Relaxed structures from a DFT study of an adlayer of N(CH3)2 on Mo(110)

They can include metastable forms and reference structures, such as a clean host or a free molecule. Learned potentials proposed many of the starting structures, and made any amorphous part.

A slab (C14H42Mo64N7), relaxed in rev-vdW-DF2 with the first 32 atoms held:
127
Lattice="10.9074 0 0 -3.6358 10.2836 0 0 0 25" pbc="T T F"
Mo 0 0 6
Mo 2.727 0 6
Mo 5.454 0 6
Mo 8.181 0 6
Mo -0.909 2.571 6
Mo 1.818 2.571 6
Mo 4.545 2.571 6
Mo 7.272 2.571 6
Mo -1.818 5.142 6
Mo 0.909 5.142 6
Mo 3.636 5.142 6
Mo 6.363 5.142 6
Mo -2.727 7.713 6
Mo 0 7.713 6
Mo 2.727 7.713 6
Mo 5.454 7.713 6
Mo 0.909 1.285 8.226
Mo 3.636 1.285 8.226
Mo 6.363 1.285 8.226
Mo 9.089 1.285 8.226
Mo 0 3.856 8.226
Mo 2.727 3.856 8.226
Mo 5.454 3.856 8.226
Mo 8.181 3.856 8.226
Mo -0.909 6.427 8.226
Mo 1.818 6.427 8.226
Mo 4.545 6.427 8.226
Mo 7.272 6.427 8.226
Mo -1.818 8.998 8.226
Mo 0.909 8.998 8.226
Mo 3.636 8.998 8.226
Mo 6.363 8.998 8.226
Mo 4.561 2.571 10.449
Mo 6.347 5.142 10.446
Mo 2.691 0.015 10.456
Mo 8.158 0.015 10.453
Mo -0.873 2.564 10.482
Mo 1.778 2.588 10.463
Mo 7.227 2.59 10.466
Mo -1.778 5.125 10.464
Mo 0.872 5.149 10.483
Mo 3.68 5.122 10.465
Mo -2.691 7.699 10.457
Mo -0.03 7.734 10.454
Mo 2.751 7.698 10.454
Mo 5.414 7.734 10.485
Mo -3.605 10.263 10.453
Mo 1.858 10.262 10.488
Mo 3.653 1.264 12.51
Mo 9.082 1.275 12.481
Mo 2.77 3.839 12.507
Mo 8.136 3.873 12.507
Mo 1.825 6.442 12.482
Mo 7.254 6.447 12.509
Mo 0.882 8.988 12.534
Mo 6.386 9.009 12.535
Mo 6.268 1.228 12.695
Mo 4.639 6.474 12.691
Mo 0.926 1.324 12.827
Mo -0.002 3.858 12.85
Mo -0.929 6.392 12.829
Mo -1.818 9 12.828
Mo 5.452 3.853 12.902
Mo 3.646 8.995 12.883
N 0.832 2.745 14.547
H 8.428 3.559 14.519
H 2.473 4.159 14.513
N -0.839 4.971 14.547
N -1.253 7.744 14.529
N -2.397 10.255 14.527
N 6.948 0.257 14.57
H 8.729 1.469 14.563
H 2.17 6.274 14.557
N 3.978 7.446 14.566
H 7.012 8.743 14.607
H 0.246 9.254 14.624
H 10.037 0.129 14.762
H 2.945 2.443 14.784
H 7.955 5.273 14.782
H 0.849 7.581 14.778
C 2.158 3.177 14.978
N 5.446 3.837 14.955
C 8.743 4.542 14.981
C 0.022 8.243 15.046
C 7.231 9.755 15.033
H 3.137 0.554 15.229
C 7.938 1.09 15.244
H 4.773 1.879 15.224
H 6.127 5.789 15.241
C 2.964 6.642 15.24
H 7.759 7.149 15.216
H 2.137 8.978 15.336
H 9.868 2.74 15.55
H 1.042 5.006 15.531
H 5.035 9.037 15.469
C 2.144 0.308 15.629
C -2.163 7.405 15.625
C 4.846 7.978 15.637
C 2.482 9.961 15.641
H 7.487 1.998 15.676
C -0.012 2.432 15.715
C 0.008 5.282 15.714
H 3.394 5.729 15.683
H 5.812 7.468 15.714
C 5.063 2.747 15.825
C 5.825 4.923 15.834
H 5.245 0.284 15.918
H -0.044 1.373 15.962
H 0.011 6.335 15.987
H 8.459 0.559 16.068
H 2.196 3.416 16.059
H 8.703 4.309 16.063
H 2.448 7.191 16.054
H 0.041 8.39 16.144
H 7.206 9.602 16.129
H 1.804 1.166 16.219
H -1.822 6.551 16.221
H -2.291 8.231 16.338
H -1.377 9.768 16.346
H 5.896 2.455 16.496
H 4.233 3.034 16.505
H 6.646 4.626 16.521
H 4.986 5.219 16.496
H 0.356 2.938 16.619
H -0.337 4.744 16.61
H 4.355 7.881 16.622
H 3.081 9.828 16.561

A slab (C16H48Mo64N8), relaxed in rev-vdW-DF2 with the first 32 atoms held:
136
Lattice="10.9074 0 0 -3.6358 10.2836 0 0 0 25" pbc="T T F"
Mo 0 0 6
Mo 2.727 0 6
Mo 5.454 0 6
Mo 8.181 0 6
Mo -0.909 2.571 6
Mo 1.818 2.571 6
Mo 4.545 2.571 6
Mo 7.272 2.571 6
Mo -1.818 5.142 6
Mo 0.909 5.142 6
Mo 3.636 5.142 6
Mo 6.363 5.142 6
Mo -2.727 7.713 6
Mo 0 7.713 6
Mo 2.727 7.713 6
Mo 5.454 7.713 6
Mo 0.909 1.285 8.226
Mo 3.636 1.285 8.226
Mo 6.363 1.285 8.226
Mo 9.089 1.285 8.226
Mo 0 3.856 8.226
Mo 2.727 3.856 8.226
Mo 5.454 3.856 8.226
Mo 8.181 3.856 8.226
Mo -0.909 6.427 8.226
Mo 1.818 6.427 8.226
Mo 4.545 6.427 8.226
Mo 7.272 6.427 8.226
Mo -1.818 8.998 8.226
Mo 0.909 8.998 8.226
Mo 3.636 8.998 8.226
Mo 6.363 8.998 8.226
Mo 2.701 0.002 10.452
Mo -0.881 2.558 10.454
Mo 1.782 2.594 10.454
Mo 4.554 2.574 10.455
Mo 7.259 2.589 10.456
Mo -1.782 5.119 10.454
Mo 3.649 5.125 10.456
Mo 6.354 5.139 10.455
Mo 0.881 5.155 10.454
Mo -2.701 7.711 10.452
Mo -0.032 7.729 10.47
Mo 2.752 7.718 10.47
Mo 5.403 7.719 10.471
Mo -3.603 10.268 10.47
Mo 1.869 10.278 10.471
Mo 4.52 10.279 10.47
Mo 3.636 1.3 12.467
Mo 9.045 1.282 12.525
Mo 1.863 6.432 12.525
Mo 7.273 6.414 12.466
Mo 0.953 8.974 12.529
Mo 6.32 9.023 12.529
Mo 8.153 3.782 12.603
Mo 2.756 3.932 12.603
Mo 6.424 1.16 12.706
Mo 5.454 3.857 12.681
Mo 4.485 6.554 12.705
Mo 0.921 1.276 12.8
Mo 0.002 3.856 12.78
Mo -0.919 6.436 12.799
Mo -1.818 8.998 12.786
Mo 3.636 8.999 13.248
H 3.367 1.684 14.411
N 4.018 3.703 14.368
N 6.89 4.015 14.367
H 7.536 6.037 14.411
H 0.935 8.093 14.392
H 6.34 9.9 14.396
N 0.245 2.487 14.478
N -0.241 5.226 14.475
H 7.333 8.379 14.458
H -0.056 9.616 14.455
H 5.16 1.943 14.638
H 5.745 5.772 14.639
N -1.183 7.815 14.552
N -2.45 10.18 14.551
H 9.167 1.771 14.675
H 1.745 5.941 14.674
C 4.167 2.359 14.842
C 6.739 5.358 14.842
C 0.014 8.568 14.842
C 7.262 9.426 14.844
H 1.781 3.82 14.892
H 9.136 3.887 14.89
N 6.712 0.071 14.981
N 4.195 7.645 14.983
H 7.038 2.107 15.147
H 3.871 5.61 15.15
C 10.094 1.906 15.277
C 0.817 5.807 15.275
H 4.639 0.226 15.415
C 1.258 3.006 15.388
C -1.257 4.709 15.382
H 6.268 7.49 15.415
C 6.962 3.129 15.519
C 3.946 4.588 15.52
H 2.147 7.873 15.46
H 5.124 10.128 15.457
H 2.749 0.798 15.678
H 10.376 0.954 15.715
H 2.008 2.294 15.689
H 8.892 5.419 15.667
H 0.536 6.76 15.712
H 8.159 6.92 15.682
C 1.85 0.216 15.822
C -1.844 7.495 15.825
C 5.593 0.167 15.918
C 7.836 0.151 15.921
H 3.995 2.279 15.933
H 6.911 5.438 15.933
C 5.315 7.55 15.918
C 3.071 7.565 15.923
H 0.235 8.657 15.918
H 7.043 9.339 15.92
H 9.8 2.529 16.133
H 1.111 5.186 16.132
H 6.082 3.208 16.175
H 7.831 3.366 16.157
H 3.078 4.35 16.159
H 4.827 4.508 16.176
H 0.797 3.362 16.325
H -0.804 4.365 16.327
H 7.961 1.157 16.355
H 2.947 6.559 16.358
H -2.177 8.351 16.409
H -1.444 9.644 16.401
H 1.173 0.765 16.495
H 5.705 1.072 16.547
H 5.203 6.646 16.549
H -1.168 6.939 16.493
H 5.345 8.392 16.63
H 1.927 9.609 16.631
H 3.246 8.214 16.795
H 4.026 9.786 16.793

A slab (C16H48Mo64N8), relaxed in rev-vdW-DF2 with the first 32 atoms held:
136
Lattice="10.9074 0 0 -3.6358 10.2836 0 0 0 25" pbc="T T F"
Mo 0 0 6
Mo 2.727 0 6
Mo 5.454 0 6
Mo 8.181 0 6
Mo -0.909 2.571 6
Mo 1.818 2.571 6
Mo 4.545 2.571 6
Mo 7.272 2.571 6
Mo -1.818 5.142 6
Mo 0.909 5.142 6
Mo 3.636 5.142 6
Mo 6.363 5.142 6
Mo -2.727 7.713 6
Mo 0 7.713 6
Mo 2.727 7.713 6
Mo 5.454 7.713 6
Mo 0.909 1.285 8.226
Mo 3.636 1.285 8.226
Mo 6.363 1.285 8.226
Mo 9.089 1.285 8.226
Mo 0 3.856 8.226
Mo 2.727 3.856 8.226
Mo 5.454 3.856 8.226
Mo 8.181 3.856 8.226
Mo -0.909 6.427 8.226
Mo 1.818 6.427 8.226
Mo 4.545 6.427 8.226
Mo 7.272 6.427 8.226
Mo -1.818 8.998 8.226
Mo 0.909 8.998 8.226
Mo 3.636 8.998 8.226
Mo 6.363 8.998 8.226
Mo -0.885 2.557 10.445
Mo 4.536 2.592 10.443
Mo 7.254 2.588 10.441
Mo 1.863 10.278 10.436
Mo 4.535 10.268 10.438
Mo 1.774 2.598 10.471
Mo -1.779 5.122 10.452
Mo 3.654 5.128 10.477
Mo 6.357 5.145 10.464
Mo 0.88 5.151 10.471
Mo -2.697 7.708 10.479
Mo -0.015 7.727 10.482
Mo 2.757 7.707 10.464
Mo 5.408 7.713 10.463
Mo -3.613 10.267 10.472
Mo -0.934 10.272 10.457
Mo 3.634 1.286 12.441
Mo 8.995 1.224 12.519
Mo 7.258 6.399 12.495
Mo 6.279 9.003 12.546
Mo 6.394 1.211 12.565
Mo 8.171 3.763 12.599
Mo 2.782 3.913 12.626
Mo 1.91 6.45 12.554
Mo 1.047 8.988 12.55
Mo 5.462 3.839 12.7
Mo 0.866 1.238 12.77
Mo -0.066 3.858 12.802
Mo -0.888 6.44 12.812
Mo 4.476 6.595 12.787
Mo -1.817 9.003 12.761
Mo 3.644 9.06 13.58
H 3.448 1.448 14.399
N 0.124 2.433 14.424
N 4.048 3.521 14.386
N 6.957 3.866 14.389
H 7.504 5.914 14.435
H 1.033 8.203 14.437
H 7.137 8.36 14.369
H 6.183 9.927 14.406
N -1.091 7.875 14.481
H -0.009 9.698 14.523
N -2.558 10.125 14.548
H 9.092 1.532 14.645
H 5.225 1.753 14.633
N -0.233 5.228 14.552
H 1.785 5.947 14.646
C 4.222 2.163 14.825
H 5.775 5.561 14.826
C 7.117 9.413 14.794
H 1.637 3.781 14.908
C 6.794 5.19 14.927
C 0.069 8.64 14.855
N 4.312 7.481 15.09
C 9.985 1.847 15.233
H 7.124 1.909 15.167
H 2.055 2.139 15.232
H 8.942 4.245 15.188
H 3.854 5.405 15.219
C 1.239 2.839 15.278
C 0.884 5.792 15.283
H 4.905 0.066 15.521
C 6.993 2.941 15.516
H 8.553 6.548 15.473
H 2.251 7.741 15.533
N 3.356 10.115 15.478
C 3.94 4.375 15.564
C -1.084 4.708 15.623
H 6.389 7.302 15.576
C -1.835 7.468 15.667
H 2.683 0.592 15.771
H 10.35 0.983 15.78
H 0.612 6.731 15.767
C 1.713 0.112 15.86
H 4.039 2.056 15.912
H 0.245 8.667 15.942
H 6.908 9.268 15.862
H 9.577 2.514 15.994
H 7.086 5.248 15.995
C 3.168 7.422 16.012
C 5.417 7.354 16.05
H -2.593 8.161 16.021
H 6.083 2.997 16.129
H 1.228 5.141 16.104
C 5.754 0.035 16.19
H 7.815 3.2 16.205
H -0.518 3.978 16.202
H 3.064 4.106 16.18
H 4.811 4.295 16.234
H 5.349 10.036 16.204
H 0.957 2.942 16.344
H -1.369 5.443 16.38
H 3.02 6.417 16.444
C 7.985 0.016 16.522
H 1.082 0.756 16.489
H -1.152 7.311 16.519
H -1.744 9.499 16.457
H 5.284 6.435 16.655
H 5.774 0.982 16.768
H 5.424 8.175 16.782
H 8.001 1.07 16.87
H 3.335 8.082 16.875
H 1.937 9.524 16.951
H 4.114 9.71 17.435

A slab (C16H48Mo64N8), relaxed in rev-vdW-DF2 with the first 32 atoms held:
136
Lattice="10.9074 0 0 -3.6358 10.2836 0 0 0 25" pbc="T T F"
Mo 0 0 6
Mo 2.727 0 6
Mo 5.454 0 6
Mo 8.181 0 6
Mo -0.909 2.571 6
Mo 1.818 2.571 6
Mo 4.545 2.571 6
Mo 7.272 2.571 6
Mo -1.818 5.142 6
Mo 0.909 5.142 6
Mo 3.636 5.142 6
Mo 6.363 5.142 6
Mo -2.727 7.713 6
Mo 0 7.713 6
Mo 2.727 7.713 6
Mo 5.454 7.713 6
Mo 0.909 1.285 8.226
Mo 3.636 1.285 8.226
Mo 6.363 1.285 8.226
Mo 9.089 1.285 8.226
Mo 0 3.856 8.226
Mo 2.727 3.856 8.226
Mo 5.454 3.856 8.226
Mo 8.181 3.856 8.226
Mo -0.909 6.427 8.226
Mo 1.818 6.427 8.226
Mo 4.545 6.427 8.226
Mo 7.272 6.427 8.226
Mo -1.818 8.998 8.226
Mo 0.909 8.998 8.226
Mo 3.636 8.998 8.226
Mo 6.363 8.998 8.226
Mo 8.161 0.023 10.433
Mo 0.87 5.135 10.442
Mo -3.616 10.262 10.45
Mo -0.882 2.573 10.458
Mo 1.775 2.585 10.481
Mo 4.571 2.557 10.452
Mo 7.229 2.59 10.485
Mo -1.776 5.135 10.462
Mo 3.671 5.131 10.475
Mo 6.329 5.127 10.471
Mo -2.725 7.711 10.454
Mo -0.018 7.733 10.458
Mo 2.762 7.714 10.459
Mo 5.42 7.726 10.455
Mo -0.907 10.269 10.463
Mo 1.854 10.26 10.464
Mo 3.644 1.278 12.493
Mo 9.126 1.28 12.508
Mo 8.225 3.83 12.527
Mo 2.734 3.862 12.526
Mo 1.779 6.39 12.456
Mo 7.268 6.427 12.47
Mo 0.86 8.946 12.629
Mo 6.378 9.07 12.603
Mo 0.87 1.419 12.696
Mo -0.872 6.33 12.676
Mo -1.814 8.994 12.703
Mo 6.363 1.269 12.818
Mo 4.575 6.407 12.826
Mo 3.724 9.072 12.762
Mo 5.314 3.857 12.905
Mo 0.001 3.884 13.122
H 8.225 2.874 14.325
H 7.239 4.428 14.297
H 1.869 6.499 14.429
H 6.978 6.781 14.432
N 3.711 7.628 14.355
N 7.595 8.82 14.367
N -0.401 9.198 14.407
H 3.841 0.961 14.462
N 6.099 2.647 14.493
H 1.694 8.311 14.492
N 7.101 0.091 14.578
H 9.125 0.831 14.569
H 2.081 0.639 14.736
C 7.302 3.381 14.744
H 2.861 4.745 14.656
H -2.163 7.093 14.704
N 0.638 2.537 14.804
N 4.919 5.133 14.775
C 2.348 7.457 14.765
C 3.086 0.251 14.902
N -0.517 5.243 14.921
C 7.741 7.487 14.874
H 2.741 2.626 15.035
H 0.178 0.45 15.103
C 8.243 0.692 15.235
H 8.327 5.297 15.231
H -0.306 7.279 15.164
H 5.552 7.332 15.262
H 9.524 2.716 15.4
C 3.628 4.988 15.41
C 4.644 7.881 15.448
H 1.513 5.134 15.499
H 4.926 8.919 15.501
C -3.381 9.725 15.499
H 1.598 9.858 15.473
C 1.833 2.592 15.645
C -0.377 8.296 15.55
H 4.903 1.402 15.697
H 7.969 1.632 15.72
C 5.361 2.373 15.722
C 2.64 10.002 15.744
C -0.423 2.455 15.818
H 7.516 3.536 15.807
C -1.671 5.264 15.806
H 6.781 5.591 15.807
H 4.56 3.079 15.891
C 0.552 5.366 15.917
H 3.336 5.899 15.947
H 2.235 7.37 15.858
H 3.303 0.322 15.988
C 5.765 5.278 15.993
H 7.526 7.427 15.958
H 8.636 0.092 16.073
H 6.663 9.488 16.144
H 3.606 4.223 16.2
H -1.274 8.376 16.179
H 0.472 8.517 16.223
H 3.011 9.095 16.228
H -2.499 9.674 16.157
H -0.49 1.47 16.305
H 1.866 1.716 16.318
H 1.816 3.451 16.322
H 0.585 6.361 16.391
H 4.239 7.574 16.428
H 6.341 0.476 16.531
H 9.202 4.404 16.497
H -1.64 6.155 16.465
H 6.027 2.392 16.602
H -0.218 3.142 16.648
H 5.809 4.349 16.571
H 5.325 6.004 16.69
H 0.382 4.689 16.769

A slab (C16H48Mo64N8), relaxed in rev-vdW-DF2 with the first 32 atoms held:
136
Lattice="10.9074 0 0 -3.6358 10.2836 0 0 0 25" pbc="T T F"
Mo 0 0 6
Mo 2.727 0 6
Mo 5.454 0 6
Mo 8.181 0 6
Mo -0.909 2.571 6
Mo 1.818 2.571 6
Mo 4.545 2.571 6
Mo 7.272 2.571 6
Mo -1.818 5.142 6
Mo 0.909 5.142 6
Mo 3.636 5.142 6
Mo 6.363 5.142 6
Mo -2.727 7.713 6
Mo 0 7.713 6
Mo 2.727 7.713 6
Mo 5.454 7.713 6
Mo 0.909 1.285 8.226
Mo 3.636 1.285 8.226
Mo 6.363 1.285 8.226
Mo 9.089 1.285 8.226
Mo 0 3.856 8.226
Mo 2.727 3.856 8.226
Mo 5.454 3.856 8.226
Mo 8.181 3.856 8.226
Mo -0.909 6.427 8.226
Mo 1.818 6.427 8.226
Mo 4.545 6.427 8.226
Mo 7.272 6.427 8.226
Mo -1.818 8.998 8.226
Mo 0.909 8.998 8.226
Mo 3.636 8.998 8.226
Mo 6.363 8.998 8.226
Mo 2.703 0.01 10.449
Mo -0.886 2.552 10.437
Mo 4.57 2.553 10.448
Mo 3.671 5.126 10.447
Mo 8.156 0.003 10.451
Mo 1.767 2.586 10.46
Mo 7.217 2.585 10.476
Mo -1.792 5.132 10.461
Mo 0.855 5.155 10.486
Mo 6.312 5.156 10.469
Mo -2.683 7.697 10.478
Mo -0.042 7.724 10.465
Mo 2.769 7.694 10.455
Mo 5.423 7.719 10.468
Mo -3.587 10.268 10.459
Mo 1.871 10.265 10.467
Mo 3.657 1.272 12.475
Mo 9.07 1.296 12.472
Mo 2.748 3.829 12.515
Mo 8.213 3.845 12.501
Mo 1.849 6.433 12.486
Mo 7.28 6.408 12.527
Mo 0.898 9.001 12.503
Mo 6.393 9.022 12.516
Mo 0.923 1.304 12.762
Mo 6.355 1.279 12.848
Mo 4.528 6.42 12.828
Mo 3.68 9.009 12.847
Mo 5.378 3.83 12.857
Mo -0.123 3.889 12.855
Mo -0.91 6.451 12.934
Mo -1.738 9.032 12.877
H 1.855 4.301 14.321
H 6.551 10.155 14.301
H 2.628 2.661 14.408
H 7.261 5.331 14.372
H 0.932 8.271 14.408
H 7.429 8.569 14.424
N 7.101 0.104 14.544
N 0.528 2.636 14.463
H 1.909 7.159 14.463
N 1.35 0.058 14.608
H 8.89 1.241 14.568
N 5.664 2.463 14.562
N 5.178 5.218 14.589
H 6.462 6.921 14.619
N 3.963 7.645 14.568
H 3.932 1.249 14.7
N -0.54 5.12 14.67
N -1.135 7.858 14.663
C 1.783 3.263 14.789
H 8.532 4.125 14.752
C 7.387 9.629 14.818
C 6.44 5.851 14.912
H 7.668 2.67 15.044
H 2.957 5.864 15.016
H -0.043 9.618 15.01
C 2.807 6.935 15.065
C 0.078 8.54 15.06
C 8.303 0.551 15.211
H 1.53 10.115 15.24
C 4.515 1.975 15.31
C 9.147 4.78 15.379
H 1.391 5.554 15.42
H 5.739 8.383 15.405
H 9.621 2.63 15.533
C 6.705 2.846 15.511
H 5.311 10.037 15.533
H 3.836 2.745 15.642
H 3.543 4.388 15.642
H 8.567 5.652 15.638
C 2.536 9.988 15.597
C -0.259 2.316 15.653
H 7.991 7.346 15.743
C 4.803 7.946 15.727
H 6.687 3.895 15.799
C 4.505 4.849 15.842
C 0.377 5.473 15.756
C 1.903 0.494 15.913
H -0.281 1.25 15.871
H 2.144 1.553 15.924
H 1.921 3.453 15.868
C -1.909 7.718 15.912
H 2.645 8.953 15.905
H 7.112 9.522 15.885
H 6.694 5.819 15.99
H 8.089 1.125 16.124
H 2.527 7.182 16.113
H 0.439 8.282 16.078
H 4.808 1.449 16.228
H 0.113 6.419 16.234
H 9.335 4.258 16.334
H 5.064 7.078 16.332
H -0.831 10.262 16.255
H 5.097 4.143 16.436
H 4.307 8.636 16.426
H -2 8.665 16.449
H 6.31 0.31 16.51
H 6.634 2.273 16.452
H 4.298 5.686 16.52
H 0.144 2.811 16.55
H 0.356 4.718 16.562
H -1.415 7.04 16.625
H 1.165 0.339 16.716
